Relaxed structures from a DFT study of SiHBr2 adsorbed on Mo(111)

They can include metastable forms and reference structures, such as a clean host or a free molecule. Learned potentials proposed many of the starting structures, and made any amorphous part.

A slab (Br2HMo84Si), relaxed in rev-vdW-DF2 with the first 42 atoms held:
88
Lattice="11.7814 0 0 -5.8907 10.203 0 0 0 27.5" pbc="T T F"
Mo 9.257 0.486 6
Mo 1.683 1.943 6
Mo 5.891 3.401 6
Mo -1.683 4.859 6
Mo 2.525 6.316 6
Mo 6.732 7.774 6
Mo -0.841 9.231 6
Mo 6.732 0.972 6.909
Mo -0.841 2.429 6.909
Mo 3.366 3.887 6.909
Mo 7.574 5.344 6.909
Mo 0 6.802 6.909
Mo 4.208 8.26 6.909
Mo -3.366 9.717 6.909
Mo 0 0 7.818
Mo 4.208 1.458 7.818
Mo 8.415 2.915 7.818
Mo 0.842 4.373 7.818
Mo 5.049 5.83 7.818
Mo -2.525 7.288 7.818
Mo 1.683 8.745 7.818
Mo 9.257 0.486 8.727
Mo 1.683 1.943 8.727
Mo 5.891 3.401 8.727
Mo -1.683 4.859 8.727
Mo 2.525 6.316 8.727
Mo 6.732 7.774 8.727
Mo -0.841 9.231 8.727
Mo 6.732 0.972 9.636
Mo -0.841 2.429 9.636
Mo 3.366 3.887 9.636
Mo 7.574 5.344 9.636
Mo 0 6.802 9.636
Mo 4.208 8.26 9.636
Mo -3.366 9.717 9.636
Mo 0 0 10.545
Mo 4.208 1.458 10.545
Mo 8.415 2.915 10.545
Mo 0.842 4.373 10.545
Mo 5.049 5.83 10.545
Mo -2.525 7.288 10.545
Mo 1.683 8.745 10.545
Mo 9.264 0.484 11.46
Mo 1.682 1.944 11.469
Mo 5.886 3.405 11.469
Mo -1.68 4.861 11.468
Mo 2.526 6.311 11.468
Mo 6.732 7.775 11.471
Mo -0.847 9.229 11.47
Mo 6.735 0.966 12.304
Mo -0.848 2.43 12.397
Mo 3.361 3.875 12.4
Mo 7.573 5.335 12.402
Mo 0.003 6.803 12.403
Mo 4.202 8.251 12.401
Mo -3.369 9.722 12.401
Mo 4.227 1.451 13.306
Mo 8.403 2.904 13.264
Mo 0.835 4.373 13.298
Mo 5.042 5.832 13.302
Mo -2.534 7.286 13.3
Mo 1.677 8.751 13.265
Mo 5.889 10.2 13.3
Mo 9.269 0.479 14.224
Mo 5.879 3.399 14.24
Mo -0.852 9.227 14.24
Mo 1.686 1.939 14.285
Mo -1.707 4.838 14.278
Mo 2.51 6.33 14.286
Mo 6.727 7.775 14.291
Mo 6.764 0.956 14.941
Mo -0.887 2.43 15.03
Mo 3.361 3.878 15.035
Mo 7.572 5.309 15.031
Mo 0.002 6.819 15.028
Mo 4.167 8.267 15.039
Mo -3.36 9.726 15.045
Mo -0.003 0.007 15.747
Mo 0.825 4.361 15.741
Mo 5.038 5.834 15.745
Mo -2.534 7.273 15.744
Mo 8.406 2.932 15.843
Mo 1.671 8.723 15.843
Mo 4.052 1.484 15.866
Si 6.316 1.038 17.244
H 4.829 1.317 17.762
Br 7.532 2.685 18.477
Br 0.95 9.258 18.475

A slab (Br2HMo84Si), relaxed in rev-vdW-DF2 with the first 42 atoms held:
88
Lattice="11.7814 0 0 -5.8907 10.203 0 0 0 27.5" pbc="T T F"
Mo 9.257 0.486 6
Mo 1.683 1.943 6
Mo 5.891 3.401 6
Mo -1.683 4.859 6
Mo 2.525 6.316 6
Mo 6.732 7.774 6
Mo -0.841 9.231 6
Mo 6.732 0.972 6.909
Mo -0.841 2.429 6.909
Mo 3.366 3.887 6.909
Mo 7.574 5.344 6.909
Mo 0 6.802 6.909
Mo 4.208 8.26 6.909
Mo -3.366 9.717 6.909
Mo 0 0 7.818
Mo 4.208 1.458 7.818
Mo 8.415 2.915 7.818
Mo 0.842 4.373 7.818
Mo 5.049 5.83 7.818
Mo -2.525 7.288 7.818
Mo 1.683 8.745 7.818
Mo 9.257 0.486 8.727
Mo 1.683 1.943 8.727
Mo 5.891 3.401 8.727
Mo -1.683 4.859 8.727
Mo 2.525 6.316 8.727
Mo 6.732 7.774 8.727
Mo -0.841 9.231 8.727
Mo 6.732 0.972 9.636
Mo -0.841 2.429 9.636
Mo 3.366 3.887 9.636
Mo 7.574 5.344 9.636
Mo 0 6.802 9.636
Mo 4.208 8.26 9.636
Mo -3.366 9.717 9.636
Mo 0 0 10.545
Mo 4.208 1.458 10.545
Mo 8.415 2.915 10.545
Mo 0.842 4.373 10.545
Mo 5.049 5.83 10.545
Mo -2.525 7.288 10.545
Mo 1.683 8.745 10.545
Mo 2.525 6.312 11.44
Mo 9.259 0.488 11.472
Mo 1.685 1.939 11.475
Mo 5.889 3.399 11.475
Mo -1.683 4.856 11.469
Mo 6.733 7.771 11.47
Mo -0.844 9.236 11.468
Mo 6.735 0.985 12.36
Mo -0.839 2.411 12.358
Mo 3.36 3.879 12.405
Mo 7.57 5.338 12.393
Mo 0.004 6.8 12.375
Mo 4.205 8.258 12.392
Mo -3.369 9.717 12.392
Mo 4.22 1.465 13.332
Mo 8.417 2.904 13.316
Mo 0.825 4.356 13.302
Mo 5.042 5.828 13.304
Mo -2.517 7.286 13.312
Mo 1.664 8.769 13.282
Mo 5.881 10.181 13.321
Mo 2.505 6.334 14.089
Mo 9.234 0.468 14.239
Mo -1.688 4.846 14.18
Mo -0.827 9.231 14.189
Mo 1.685 1.938 14.255
Mo 5.892 3.4 14.262
Mo 6.722 7.763 14.262
Mo 6.749 1.006 15.049
Mo -0.849 2.37 15.03
Mo 7.603 5.321 15.026
Mo -3.349 9.719 15.025
Mo 3.343 3.866 15.082
Mo 0.006 6.791 15.064
Mo 4.171 8.243 15.082
Mo 4.206 1.405 15.818
Mo 8.458 2.994 15.818
Mo 0.81 4.414 15.828
Mo 5.007 5.84 15.779
Mo -2.538 7.284 15.756
Mo 5.906 10.135 15.778
Mo 1.639 8.713 15.89
Si 2.488 6.291 16.599
H 2.004 7.678 17.424
Br -1.034 3.145 17.535
Br 6.323 0.388 17.554
